Relaxed structures from a DFT study of a free-standing 2.32 nm thick (110) film of Ir (Fm-3m); 17 atomic layers

They can include metastable forms, forms that only their symmetry keeps from distorting, and reference structures, such as a clean host or a free molecule. Many lattices were held, and may come from another functional.

A film (17 Ir atoms), relaxed in PBEsol:
17
Lattice="2.724 0 0 0 3.8524 0 0 0 36.8" pbc="T T F"
Ir 0 0 7.723
Ir 1.362 1.926 8.89
Ir 0 0 10.316
Ir 1.362 1.926 11.655
Ir 0 0 12.976
Ir 1.362 1.926 14.343
Ir 0 0 15.705
Ir 1.362 1.926 17.039
Ir 0 0 18.4
Ir 1.362 1.926 19.761
Ir 0 0 21.095
Ir 1.362 1.926 22.457
Ir 0 0 23.824
Ir 1.362 1.926 25.145
Ir 0 0 26.484
Ir 1.362 1.926 27.91
Ir 0 0 29.077

A film (17 Ir atoms), relaxed in r2SCAN:
17
Lattice="2.724 0 0 0 3.8524 0 0 0 36.8" pbc="T T F"
Ir 0 0 7.641
Ir 1.362 1.926 8.813
Ir 0 0 10.248
Ir 1.362 1.926 11.605
Ir 0 0 12.933
Ir 1.362 1.926 14.307
Ir 0 0 15.685
Ir 1.362 1.926 17.026
Ir 0 0 18.4
Ir 1.362 1.926 19.774
Ir 0 0 21.115
Ir 1.362 1.926 22.493
Ir 0 0 23.867
Ir 1.362 1.926 25.195
Ir 0 0 26.552
Ir 1.362 1.926 27.987
Ir 0 0 29.159
